Relaxed structures from a DFT study of Si(CH3)(OC(CH3)(CHC(CH3)(O))) adsorbed on Ru(0001)

They can include metastable forms and reference structures, such as a clean host or a free molecule. Learned potentials proposed many of the starting structures, and made any amorphous part.

A slab (C6H10O2Ru64Si), relaxed in rev-vdW-DF2 with the first 32 atoms held:
83
Lattice="10.8425 0 0 -5.4212 9.3898 0 0 0 25" pbc="T T F"
Ru 0 1.565 6
Ru 2.711 1.565 6
Ru 5.421 1.565 6
Ru 8.132 1.565 6
Ru -1.355 3.912 6
Ru 1.355 3.912 6
Ru 4.066 3.912 6
Ru 6.777 3.912 6
Ru -2.711 6.26 6
Ru 0 6.26 6
Ru 2.711 6.26 6
Ru 5.421 6.26 6
Ru -4.066 8.607 6
Ru -1.355 8.607 6
Ru 1.355 8.607 6
Ru 4.066 8.607 6
Ru 1.355 0.783 8.138
Ru 4.066 0.783 8.138
Ru 6.777 0.783 8.138
Ru 9.487 0.783 8.138
Ru 0 3.13 8.138
Ru 2.711 3.13 8.138
Ru 5.421 3.13 8.138
Ru 8.132 3.13 8.138
Ru -1.355 5.477 8.138
Ru 1.355 5.477 8.138
Ru 4.066 5.477 8.138
Ru 6.777 5.477 8.138
Ru -2.711 7.825 8.138
Ru 0 7.825 8.138
Ru 2.711 7.825 8.138
Ru 5.421 7.825 8.138
Ru -1.35 3.894 10.24
Ru 0.014 6.282 10.248
Ru -4.063 8.601 10.247
Ru 0.002 1.557 10.276
Ru 2.713 1.562 10.269
Ru 5.429 1.556 10.267
Ru 8.137 1.569 10.261
Ru 1.363 3.907 10.267
Ru 4.072 3.906 10.271
Ru 6.784 3.897 10.271
Ru -2.699 6.265 10.266
Ru 2.728 6.255 10.277
Ru 5.42 6.268 10.274
Ru -1.348 8.599 10.266
Ru 1.372 8.605 10.276
Ru 4.068 8.605 10.277
Ru 1.35 0.766 12.331
Ru 4.022 0.759 12.338
Ru 9.518 0.791 12.328
Ru 0.009 3.128 12.327
Ru 2.674 3.139 12.321
Ru -1.273 5.447 12.33
Ru 1.362 5.478 12.324
Ru 4.045 5.489 12.328
Ru 6.768 5.48 12.332
Ru 0.017 7.8 12.327
Ru 2.727 7.789 12.327
Ru 5.402 7.853 12.338
Ru 6.794 0.775 12.352
Ru 5.405 3.111 12.381
Ru 8.124 3.186 12.4
Ru -2.728 7.85 12.386
Si -2.319 6.371 14.234
O 6.62 0.889 14.396
C 7.419 3.737 14.412
H 3.924 0.56 14.55
C 6.02 3.214 14.513
O 7.221 5.196 14.467
C 5.714 1.829 14.585
H 5.308 3.887 15.008
C 4.406 1.363 15.168
H 3.686 2.177 15.314
H -1.467 3.708 15.361
H 8.453 2.187 15.483
C 8.371 3.283 15.503
H -0.968 7.562 15.925
C -1.82 6.868 15.975
H 4.617 0.866 16.132
H 7.982 3.591 16.493
H -2.661 7.367 16.481
H -1.529 5.986 16.565

A slab (C6H10O2Ru64Si), relaxed in rev-vdW-DF2 with the first 32 atoms held:
83
Lattice="10.8425 0 0 -5.4212 9.3898 0 0 0 25" pbc="T T F"
Ru 0 1.565 6
Ru 2.711 1.565 6
Ru 5.421 1.565 6
Ru 8.132 1.565 6
Ru -1.355 3.912 6
Ru 1.355 3.912 6
Ru 4.066 3.912 6
Ru 6.777 3.912 6
Ru -2.711 6.26 6
Ru 0 6.26 6
Ru 2.711 6.26 6
Ru 5.421 6.26 6
Ru -4.066 8.607 6
Ru -1.355 8.607 6
Ru 1.355 8.607 6
Ru 4.066 8.607 6
Ru 1.355 0.783 8.138
Ru 4.066 0.783 8.138
Ru 6.777 0.783 8.138
Ru 9.487 0.783 8.138
Ru 0 3.13 8.138
Ru 2.711 3.13 8.138
Ru 5.421 3.13 8.138
Ru 8.132 3.13 8.138
Ru -1.355 5.477 8.138
Ru 1.355 5.477 8.138
Ru 4.066 5.477 8.138
Ru 6.777 5.477 8.138
Ru -2.711 7.825 8.138
Ru 0 7.825 8.138
Ru 2.711 7.825 8.138
Ru 5.421 7.825 8.138
Ru 1.366 3.909 10.242
Ru 0.012 6.242 10.237
Ru -1.341 8.599 10.247
Ru -0.002 1.562 10.264
Ru 2.726 1.565 10.274
Ru 5.418 1.568 10.279
Ru 8.14 1.567 10.271
Ru -1.355 3.916 10.281
Ru 4.075 3.907 10.272
Ru 6.773 3.911 10.254
Ru -2.701 6.247 10.285
Ru 2.721 6.261 10.265
Ru 5.42 6.258 10.278
Ru -4.073 8.599 10.264
Ru 1.357 8.609 10.264
Ru 4.072 8.592 10.277
Ru 1.318 0.807 12.312
Ru 6.797 0.799 12.325
Ru 9.481 0.758 12.333
Ru 2.704 3.136 12.332
Ru 5.417 3.12 12.337
Ru 1.386 5.455 12.312
Ru 4.042 5.473 12.333
Ru 6.754 5.468 12.338
Ru 2.727 7.819 12.325
Ru 5.4 7.829 12.326
Ru -2.709 7.873 12.313
Ru 4.04 0.751 12.377
Ru 0.043 3.113 12.362
Ru 8.095 3.102 12.377
Ru -1.393 5.503 12.444
Ru 0.032 7.811 12.371
O -1.887 8.779 14.094
Si -1.325 3.097 14.334
C -0.687 8.142 14.383
C -0.648 6.687 14.485
C -1.741 5.727 14.584
H 6.944 5.438 14.67
H 0.298 6.303 14.883
H -3.383 7.159 14.865
H 5.745 0.571 14.972
C -3.115 6.12 15.083
O -1.363 4.53 15.229
H 9.677 0.813 15.319
C 0.194 8.926 15.331
H 1.184 8.46 15.431
C 9.632 1.835 15.725
H -3.148 5.961 16.177
H -0.301 2.015 16.321
H -0.282 8.968 16.327
H 8.755 1.92 16.386

A slab (C6H10O2Ru64Si), relaxed in rev-vdW-DF2 with the first 32 atoms held:
83
Lattice="10.8425 0 0 -5.4212 9.3898 0 0 0 25" pbc="T T F"
Ru 0 1.565 6
Ru 2.711 1.565 6
Ru 5.421 1.565 6
Ru 8.132 1.565 6
Ru -1.355 3.912 6
Ru 1.355 3.912 6
Ru 4.066 3.912 6
Ru 6.777 3.912 6
Ru -2.711 6.26 6
Ru 0 6.26 6
Ru 2.711 6.26 6
Ru 5.421 6.26 6
Ru -4.066 8.607 6
Ru -1.355 8.607 6
Ru 1.355 8.607 6
Ru 4.066 8.607 6
Ru 1.355 0.783 8.138
Ru 4.066 0.783 8.138
Ru 6.777 0.783 8.138
Ru 9.487 0.783 8.138
Ru 0 3.13 8.138
Ru 2.711 3.13 8.138
Ru 5.421 3.13 8.138
Ru 8.132 3.13 8.138
Ru -1.355 5.477 8.138
Ru 1.355 5.477 8.138
Ru 4.066 5.477 8.138
Ru 6.777 5.477 8.138
Ru -2.711 7.825 8.138
Ru 0 7.825 8.138
Ru 2.711 7.825 8.138
Ru 5.421 7.825 8.138
Ru -0.009 1.558 10.243
Ru 2.717 1.566 10.241
Ru 2.721 6.255 10.246
Ru 5.43 1.564 10.263
Ru 8.143 1.556 10.273
Ru -1.349 3.919 10.262
Ru 1.364 3.911 10.257
Ru 4.066 3.912 10.258
Ru 6.784 3.909 10.281
Ru -2.714 6.258 10.277
Ru 0.005 6.256 10.262
Ru 5.438 6.257 10.274
Ru -4.059 8.591 10.277
Ru -1.353 8.608 10.277
Ru 1.36 8.602 10.272
Ru 4.08 8.599 10.273
Ru 1.327 0.789 12.332
Ru 6.797 0.779 12.322
Ru 9.478 0.786 12.33
Ru -0.044 3.111 12.346
Ru 5.449 3.138 12.329
Ru 8.144 3.121 12.333
Ru -1.361 5.46 12.326
Ru 4.07 5.495 12.324
Ru 6.773 5.461 12.328
Ru 0.044 7.81 12.323
Ru 2.713 7.812 12.334
Ru 5.403 7.81 12.332
Ru 4.074 0.765 12.39
Ru 2.748 3.125 12.381
Ru 1.377 5.497 12.387
Ru -2.698 7.833 12.382
C 2.782 1.242 14.198
H 1.675 0.94 14.271
Si 0.74 4.22 14.341
O -2.385 8.256 14.347
C 3.612 0.072 14.506
C 2.935 2.697 14.491
H 5.122 2.899 14.633
O 1.824 3.24 15.191
C 4.192 3.223 15.15
H 4.169 4.322 15.153
H -0.056 8.564 15.333
H -1.095 5.562 15.37
C 4.739 0.06 15.511
H 5.373 0.95 15.464
C -0.297 4.906 15.75
H 4.26 2.878 16.198
H -0.754 4.079 16.316
H 0.341 5.487 16.435
H -1.108 9.367 16.527

A slab (C6H10O2Ru64Si), relaxed in rev-vdW-DF2 with the first 32 atoms held:
83
Lattice="10.8425 0 0 -5.4212 9.3898 0 0 0 25" pbc="T T F"
Ru 0 1.565 6
Ru 2.711 1.565 6
Ru 5.421 1.565 6
Ru 8.132 1.565 6
Ru -1.355 3.912 6
Ru 1.355 3.912 6
Ru 4.066 3.912 6
Ru 6.777 3.912 6
Ru -2.711 6.26 6
Ru 0 6.26 6
Ru 2.711 6.26 6
Ru 5.421 6.26 6
Ru -4.066 8.607 6
Ru -1.355 8.607 6
Ru 1.355 8.607 6
Ru 4.066 8.607 6
Ru 1.355 0.783 8.138
Ru 4.066 0.783 8.138
Ru 6.777 0.783 8.138
Ru 9.487 0.783 8.138
Ru 0 3.13 8.138
Ru 2.711 3.13 8.138
Ru 5.421 3.13 8.138
Ru 8.132 3.13 8.138
Ru -1.355 5.477 8.138
Ru 1.355 5.477 8.138
Ru 4.066 5.477 8.138
Ru 6.777 5.477 8.138
Ru -2.711 7.825 8.138
Ru 0 7.825 8.138
Ru 2.711 7.825 8.138
Ru 5.421 7.825 8.138
Ru 0.014 1.555 10.232
Ru 1.363 3.902 10.242
Ru 2.723 6.27 10.247
Ru 2.707 1.56 10.286
Ru 5.422 1.556 10.272
Ru 8.139 1.555 10.284
Ru -1.353 3.905 10.258
Ru 4.07 3.906 10.271
Ru 6.778 3.915 10.276
Ru -2.703 6.265 10.288
Ru 0.002 6.258 10.272
Ru 5.436 6.252 10.288
Ru -4.057 8.611 10.286
Ru -1.352 8.601 10.252
Ru 1.366 8.595 10.256
Ru 4.078 8.602 10.259
Ru 6.735 0.749 12.325
Ru 4.062 0.77 12.333
Ru 9.463 0.774 12.35
Ru 2.729 3.146 12.326
Ru 5.415 3.122 12.329
Ru 8.099 3.12 12.349
Ru 1.44 5.463 12.336
Ru 4.061 5.465 12.329
Ru 6.765 5.487 12.334
Ru -2.711 7.827 12.339
Ru 2.707 7.819 12.324
Ru 5.431 7.777 12.327
Ru 1.355 0.795 12.381
Ru 0.007 3.191 12.378
Ru -1.383 5.47 12.372
Ru -0.021 7.87 12.393
O 0.054 0.552 14.171
C -1.229 2.641 14.205
Si 0.323 6.36 14.232
H 8.563 3.014 14.401
C 9.748 1.19 14.453
C -0.216 3.658 14.452
O -0.778 4.973 14.559
H 1.736 4.076 15.288
H 3.423 8.827 15.3
H 7.84 0.92 15.424
H 1.255 2.366 15.352
C 0.886 3.396 15.448
C 8.865 0.523 15.472
H 1.167 7.953 15.94
C 0.624 7 15.973
H 9.266 0.71 16.485
H 0.499 3.543 16.474
H -0.349 7.161 16.464
H 1.197 6.272 16.567

A slab (C6H10O2Ru64Si), relaxed in rev-vdW-DF2 with the first 32 atoms held:
83
Lattice="10.8425 0 0 -5.4212 9.3898 0 0 0 25" pbc="T T F"
Ru 0 1.565 6
Ru 2.711 1.565 6
Ru 5.421 1.565 6
Ru 8.132 1.565 6
Ru -1.355 3.912 6
Ru 1.355 3.912 6
Ru 4.066 3.912 6
Ru 6.777 3.912 6
Ru -2.711 6.26 6
Ru 0 6.26 6
Ru 2.711 6.26 6
Ru 5.421 6.26 6
Ru -4.066 8.607 6
Ru -1.355 8.607 6
Ru 1.355 8.607 6
Ru 4.066 8.607 6
Ru 1.355 0.783 8.138
Ru 4.066 0.783 8.138
Ru 6.777 0.783 8.138
Ru 9.487 0.783 8.138
Ru 0 3.13 8.138
Ru 2.711 3.13 8.138
Ru 5.421 3.13 8.138
Ru 8.132 3.13 8.138
Ru -1.355 5.477 8.138
Ru 1.355 5.477 8.138
Ru 4.066 5.477 8.138
Ru 6.777 5.477 8.138
Ru -2.711 7.825 8.138
Ru 0 7.825 8.138
Ru 2.711 7.825 8.138
Ru 5.421 7.825 8.138
Ru 4.072 3.903 10.246
Ru 2.725 6.255 10.249
Ru -4.052 8.612 10.235
Ru 4.068 8.603 10.244
Ru 0.016 1.563 10.269
Ru 2.723 1.558 10.275
Ru 5.434 1.558 10.281
Ru 8.136 1.562 10.267
Ru -1.353 3.91 10.268
Ru 1.353 3.911 10.286
Ru 6.775 3.905 10.277
Ru -2.704 6.262 10.265
Ru -0.001 6.253 10.268
Ru 5.418 6.26 10.265
Ru -1.35 8.608 10.284
Ru 1.359 8.612 10.267
Ru 1.391 0.782 12.325
Ru 4.048 0.791 12.334
Ru 9.508 0.788 12.343
Ru 0.02 3.142 12.325
Ru 2.711 3.129 12.329
Ru 5.405 3.151 12.327
Ru 8.112 3.173 12.327
Ru 1.356 5.449 12.324
Ru -1.38 5.469 12.323
Ru 6.79 5.482 12.333
Ru -2.733 7.819 12.332
Ru -0.041 7.807 12.33
Ru 5.438 7.818 12.341
Ru 6.793 0.794 12.428
Ru 4.062 5.462 12.386
Ru 2.655 7.814 12.352
O 9.383 1.009 14.374
Si 4.543 6.875 14.353
C 2.16 8.049 14.433
H 0.029 7.423 14.47
C 7.175 0.101 14.554
C 8.115 1.161 14.672
H 1.222 6.086 14.737
H 8.184 3.317 14.89
C 1.025 7.161 14.918
H 6.219 0.285 15.061
O 3.321 7.684 15.185
C 7.761 2.431 15.402
H 6.494 5.747 15.411
H 6.678 2.562 15.519
C 5.594 6.257 15.786
H 0.887 7.293 16.01
H 8.239 2.388 16.397
H 5.016 5.557 16.409
H 5.902 7.11 16.412
